Relaxed surfaces of CuSi2GaAs4 (I-4)

Miller indices refer to the conventional cell with roughly a = 5.5 Å, c = 10.9 Å. A slab's termination, or an adsorbate's site, needn't be the most stable one. Unless it was free, the lattice is the bulk crystal's, which may come from another functional.

A (110) slab (12 As, 3 Cu, 3 Ga and 6 Si atoms), relaxed in r2SCAN+rVV10 with the first 8 atoms held:
24
Lattice="6.7077 0 0 -2.1487 6.3542 0 0 0 23.9813" pbc="T T F"
Cu 0 0 11.034
As 0.069 2.342 10.98
Si 2.279 3.177 11.034
As 2.362 5.539 11.088
Si 3.354 0 12.989
As 3.312 2.37 13.001
Ga -1.074 3.177 12.989
As -1.054 5.635 12.977
As 2.232 5.649 6.851
As -0.105 2.416 7.042
Si 6.321 0.18 7.644
Cu 1.936 3.453 7.618
Si -1.041 3.161 9.039
Ga 1.28 6.322 8.994
As 3.4 2.437 9.1
As -1.05 5.53 9.102
Si -0.018 0.069 14.944
As 2.35 5.495 14.88
As 0.141 2.439 15.029
Cu 2.617 3.074 15.21
Si 5.011 3.303 16.25
Ga 3.02 0.297 16.424
As -1.316 5.562 16.978
As 3.291 2.429 17.485

A (100) slab (16 As, 4 Cu, 4 Ga and 8 Si atoms), relaxed in r2SCAN+rVV10:
32
Lattice="5.53 0 0 0 10.9001 0 0 0 25.2927" pbc="T T F"
As 4.513 10.255 7.103
As 0.765 1.175 7.209
Si 2.706 0.222 8.524
Si 5.109 2.897 8.589
Cu 3.499 4.567 8.739
Ga 5.217 8.77 8.906
As 1.378 4.03 9.74
As 4.146 6.705 9.774
As 1.649 9.542 9.944
As 4.109 1.332 10.053
Si 0.086 5.393 11.181
Cu 0.014 10.748 11.178
Ga 2.658 2.71 11.348
Si 2.851 8.03 11.289
As 1.49 6.652 12.612
As 4.114 9.547 12.624
As 1.275 1.202 12.681
As 4.181 4.097 12.669
Ga 0.107 8.16 13.944
Si 5.444 2.579 14.003
Cu 2.751 5.298 14.115
Si 2.679 10.843 14.112
As 4.186 6.782 15.239
As 1.116 4.092 15.349
As 4.149 1.254 15.519
As 1.387 9.48 15.553
Ga 3.078 3.32 16.387
Cu 4.796 10.017 16.554
Si 3.186 8.347 16.704
Si 0.059 5.672 16.768
As 2 6.625 18.084
As 3.782 4.805 18.19

A (102) slab (24 As, 6 Cu, 6 Ga and 12 Si atoms), relaxed in r2SCAN+rVV10 with the first 16 atoms held:
48
Lattice="5.53 0 0 0 15.5285 0 0 0 23.9734" pbc="T T F"
Si 0 3.826 11.01
As 4.101 5.708 10.993
Ga 0 7.708 11.01
As 4.118 9.719 11.016
Cu 0 11.59 11.01
As 4.194 13.515 10.952
Si 0 15.472 11.01
As 4.177 1.889 11.081
As 1.429 3.781 12.893
As 1.336 11.503 12.934
Cu 2.765 1.856 12.951
Si 2.765 5.738 12.951
As 1.412 7.684 13.022
Si 2.765 9.621 12.951
Ga 2.765 13.503 12.951
As 1.353 15.514 12.956
As 4.181 5.798 6.567
As 3.917 2.062 6.858
As 3.901 13.603 6.927
As 3.977 9.565 7.091
Cu 4.991 0.082 7.563
Si 4.97 3.922 7.669
Si 5.047 7.571 7.728
Ga 5.152 11.692 7.68
Cu 3.116 5.793 8.797
Ga 2.78 1.874 8.994
As 1.467 7.589 9.041
Si 2.835 13.612 8.988
As 1.294 15.445 9.018
As 1.367 3.994 9.068
Si 2.714 9.657 9.082
As 1.476 11.642 9.193
As 4.238 1.759 14.78
As 4.272 9.519 14.845
Ga 5.463 3.846 14.861
As 4.116 5.908 14.867
Si 0.045 15.318 14.929
Si 0.054 11.549 14.977
As 4.142 13.446 14.991
Cu 0.342 7.596 15.154
Si 2.383 1.87 16.069
Si 2.195 5.925 16.227
Ga 2.335 9.592 16.399
Cu 2.273 13.471 16.38
As 1.278 0.014 16.896
As 1.327 3.825 16.896
As 1.088 11.549 17.04
As 1.32 7.632 17.413

A (121) slab (20 As, 5 Cu, 5 Ga and 10 Si atoms), relaxed in r2SCAN+rVV10 with the first 14 atoms held:
40
Lattice="6.7077 0 0 0.1308 10.3023 0 0 0 25.8632" pbc="T T F"
Cu 2.279 4.424 10.955
As 3.464 8.775 11.296
Si 1.205 8.105 11.558
As 2.211 2.277 11.894
Si 6.708 1.484 12.161
As 1.247 5.908 12.446
Ga 5.633 5.166 12.764
As 6.756 9.581 13.007
Cu 4.559 8.847 13.367
As 5.613 2.897 13.708
Si 3.354 2.226 13.97
As 4.49 6.701 14.305
Si 2.279 5.908 14.573
As 3.396 0.029 14.858
As 4.285 4.248 7.199
As 3.727 6.713 7.503
As 2.533 0.678 7.872
Si 2.472 2.937 7.953
Ga 1.552 6.535 8.529
Cu 0.482 0.223 8.877
As 0.951 4.299 8.946
Si 5.422 3.701 9.248
As 6.808 8.255 9.429
Si 4.572 7.291 9.705
As 5.581 1.459 10.018
Ga 3.222 0.717 10.274
As 4.452 5.197 10.722
Ga 1.212 9.592 15.193
As 2.125 3.693 15.397
Cu 6.531 3.137 15.905
As 1.094 7.281 16.082
Si 5.52 6.604 16.455
As 6.675 0.924 16.708
Si 4.666 10.223 17.009
Ga 3.834 3.44 17.147
As 5.805 4.614 17.647
Cu 2.416 8.137 17.803
As 4.729 8.134 18.049
Si 1.676 10.242 18.169
As 3.391 1.397 18.464

A (211) slab (20 As, 5 Cu, 5 Ga and 10 Si atoms), relaxed in r2SCAN+rVV10 with the first 16 atoms held:
40
Lattice="6.7077 0 0 -0.1308 10.3023 0 0 0 25.8801" pbc="T T F"
Cu 4.428 1.455 10.688
As 2.232 2.23 10.948
Si 3.223 8.076 11.291
As 0.964 8.737 11.575
Si 2.149 4.395 11.894
As -0.062 5.147 12.26
Ga 1.074 0.713 12.496
As 5.461 1.464 12.792
Cu 6.577 7.334 13.099
As 4.38 8.109 13.359
Si 5.503 3.653 13.702
As 3.244 4.314 13.987
Si 4.297 10.273 14.305
As 2.218 0.723 14.672
Ga 3.223 6.592 14.908
As 0.902 7.343 15.203
As 2.185 3.654 7.383
As 0.93 0.03 7.848
Si 3.968 2.327 7.902
As 6.496 6.741 8.202
Ga 3.307 0.068 8.256
Cu 1.791 5.638 8.615
Si 1.062 2.2 8.839
As 5.631 3.019 9.301
Si 0.02 8.702 9.403
Ga 5.638 5.376 9.996
As 4.538 9.489 9.972
As 3.241 5.889 10.401
Cu 2.396 2.94 15.78
As 0.027 3.637 15.778
Si 1.038 9.414 16.283
As 5.372 10.189 16.436
Si -0.074 5.842 16.685
Ga 5.016 2.276 16.862
As 4.455 6.586 17.078
Cu 3.773 8.815 17.464
Si 2.972 4.935 17.754
As 3.051 2.693 18.152
As 1.694 8.758 18.481
As 1.19 6.22 18.665

A (103) slab (32 As, 8 Cu, 8 Ga and 16 Si atoms), relaxed in r2SCAN+rVV10 with the first 22 atoms held:
64
Lattice="10.3031 0 0 2.9681 10.6542 0 0 0 26.2863" pbc="T T F"
As 4.377 0.247 11.264
As 5.861 5.574 11.264
Cu 7.25 3.721 11.625
Cu 8.734 9.048 11.625
As 9.438 4.498 11.944
As 10.922 9.825 11.944
Si 10.917 2.699 12.384
Si 12.401 8.026 12.384
As 2.802 3.494 12.834
As 4.286 8.821 12.834
Si 4.282 1.677 13.143
Si 5.766 7.005 13.143
As 6.447 2.558 13.494
As 7.931 7.885 13.494
Ga 7.949 0.656 13.902
Ga 9.433 5.983 13.902
As 10.228 1.487 14.301
As 11.712 6.814 14.301
Cu 2.798 4.961 14.661
Cu 4.282 10.288 14.661
As 3.502 0.411 14.98
As 4.986 5.739 14.98
As 4.962 0.254 7.45
As 5.939 4.995 7.695
Si 2.638 0.226 7.882
As 11.705 9.91 7.976
As 10.379 4.282 8.054
Ga 8.012 3.83 8.417
Ga 9.431 9.227 8.422
Cu 1.571 2.275 8.505
As 3.971 3.58 8.713
As 4.998 8.715 8.784
Cu 2.712 8.282 8.969
Si 6.415 6.764 9.294
Si 5.085 1.583 9.381
As 8.665 7.408 9.796
As 7.288 2.132 9.937
Si 8.782 0.325 10.028
Si 10.247 5.599 9.99
As 2.068 6.617 10.442
As 0.632 1.311 10.463
Ga 3.599 4.737 10.841
Ga 5.057 10.063 10.874
Si 6.428 3.947 15.427
Si 7.976 9.253 15.384
As 8.609 4.763 15.905
As 10.144 10.087 15.89
Si 9.914 2.823 16.218
Si 11.612 8.2 16.226
As 1.861 3.528 16.357
As 3.577 8.885 16.481
Ga 3.624 1.936 16.891
Ga 5.228 7.09 17.016
Cu 9.123 6.515 17.346
As 7.437 8.158 17.42
As 5.64 3.157 17.528
Si 2.429 5.351 17.541
Si 0.752 0.114 17.737
Cu 6.772 0.762 17.805
As 9.246 1.546 18.08
As 11.223 7.011 18.206
Si 7.762 10.294 18.487
As 4.544 5.231 18.566
As 2.725 0.752 18.884

A (213) slab (48 As, 12 Cu, 12 Ga and 24 Si atoms), relaxed in r2SCAN+rVV10 with the first 36 atoms held:
96
Lattice="12.3654 0 0 -2.4731 13.1855 0 0 0 26.6967" pbc="T T F"
As 3.037 0.654 11.159
As 1.8 7.247 11.159
Si 0 5.732 11.449
Si -1.237 12.324 11.449
As 4.334 4.183 11.689
As 3.097 10.775 11.689
Cu 2.473 2.783 11.96
Cu 1.237 9.376 11.96
As 6.856 1.356 12.19
As 5.619 7.949 12.19
Ga 3.71 6.427 12.471
Ga 2.473 13.02 12.471
As 8.032 4.94 12.802
As 6.795 11.533 12.802
Si 6.183 3.479 12.982
Si 4.946 10.072 12.982
As 10.456 2.045 13.203
As 9.219 8.638 13.203
Si 8.656 0.53 13.493
Si 7.419 7.123 13.493
As -0.613 5.574 13.734
As -1.849 12.167 13.734
Cu 9.892 4.175 14.005
Cu 8.656 10.767 14.005
As 1.91 2.748 14.235
As 0.673 9.34 14.235
Ga 0 1.226 14.516
Ga -1.237 7.819 14.516
As 3.086 6.331 14.846
As 1.849 12.924 14.846
Si 1.237 4.87 15.027
Si 0 11.463 15.027
As 5.51 3.437 15.248
As 4.273 10.03 15.248
Si 3.71 1.922 15.538
Si 2.473 8.515 15.538
As -1.352 10.998 6.627
As 1.156 7.879 7.136
As 2.099 1.312 7.476
Ga 0.737 10.174 7.633
As 3.311 5.135 8.031
As 2.384 11.889 7.973
Cu -1.786 12.735 8.245
Cu -0.555 7.276 8.493
As 5.662 2.209 8.627
As 4.483 8.666 8.571
Si 10.247 10.428 8.648
Ga 1.835 3.351 8.748
As 6.829 5.787 8.754
Si 3.852 0.683 8.917
Si 2.607 7.249 8.891
As 9.317 2.852 9.377
Si 5.087 4.366 9.418
As 5.557 12.416 9.407
As 8.241 9.382 9.461
Si 3.873 10.799 9.46
Cu 7.495 1.393 9.925
Cu 6.262 7.766 9.903
As 11.795 0.011 10.176
As 10.501 6.502 10.19
Ga 8.488 4.96 10.331
Ga 7.531 11.534 10.438
As -0.679 10.13 10.637
As 0.538 3.54 10.798
Si 10.952 2.177 10.867
Si 9.878 8.625 10.989
As 7.939 0.289 15.668
As 6.752 6.926 15.788
Cu 4.797 5.561 16.33
As 8.158 10.796 16.312
As 9.43 4.062 16.357
Cu 3.494 12.087 16.446
Ga 6.285 9.24 16.541
Ga 7.466 2.531 16.551
Si 8.769 6.23 16.742
As 11.656 1.185 16.887
As 10.454 7.81 16.921
Si 7.319 12.908 17.025
As 0.676 4.678 17.321
As -0.644 11.342 17.294
Cu 1.349 0.402 17.594
Cu 0.101 6.896 17.591
As 3.285 1.695 17.844
As 1.89 8.37 17.812
Ga 3.028 4.192 17.941
Si 9.794 9.94 17.937
Si 11.107 3.263 17.988
Ga 1.615 10.816 18.136
Si 5.313 0.39 18.261
Si 4.03 7.615 18.413
Si 4.43 11.441 18.542
As 4.807 5.516 18.822
As 7.102 1.79 18.888
As 5.523 9.315 18.904
As 6.171 13.012 19.138
As 2.613 11.975 20.034

A (101) slab (24 As, 6 Cu, 6 Ga and 12 Si atoms), relaxed in r2SCAN+rVV10 with the first 24 atoms held:
48
Lattice="6.7077 0 0 -2.1487 10.0766 0 0 0 29.5686" pbc="T T F"
Cu 4.428 1.031 11.402
Cu 0 6.07 11.402
As 3.396 3.048 12.002
As -1.033 8.087 12.002
Ga 1.074 2.549 12.635
Ga 3.354 7.587 12.635
As -0.069 4.634 13.254
As 2.211 9.673 13.254
Si 4.428 4.066 13.868
Si 0 9.104 13.868
As 1.054 1.008 14.55
As 3.333 6.047 14.55
Si 5.503 0.545 15.101
Si 1.074 5.584 15.101
As 4.345 2.535 15.667
As -0.083 7.574 15.667
Cu 2.149 2.063 16.334
Cu 4.428 7.101 16.334
As 1.116 4.08 16.933
As 3.396 9.118 16.933
Ga 5.503 3.58 17.567
Ga 1.074 8.618 17.567
As 2.08 0.627 18.186
As 4.359 5.666 18.186
As 1.501 6.457 7.342
As 2.126 4.12 8.159
As 4.582 8.736 8.248
Ga -0.678 6.81 8.326
Si 2.383 8.024 9.004
Si 0.22 3.258 9.247
As 3.432 0.03 9.365
As 5.464 4.952 9.695
Si -0.875 9.583 10.12
Si 3.215 4.616 10.257
As -0.034 1.462 10.7
As 2.191 6.606 10.842
Si 2.14 5.073 18.842
Si 6.621 0.007 18.858
As 5.466 2.006 19.438
As 1.025 7.114 19.549
Si 3.346 1.082 20.145
Si -1.291 6.728 20.075
As 2.096 3.269 20.59
Cu 2.083 8.987 20.621
As 4.456 8.787 20.788
Cu -0.302 3.555 20.94
Ga 4.019 4.354 21.465
As -0.869 5.556 22.139
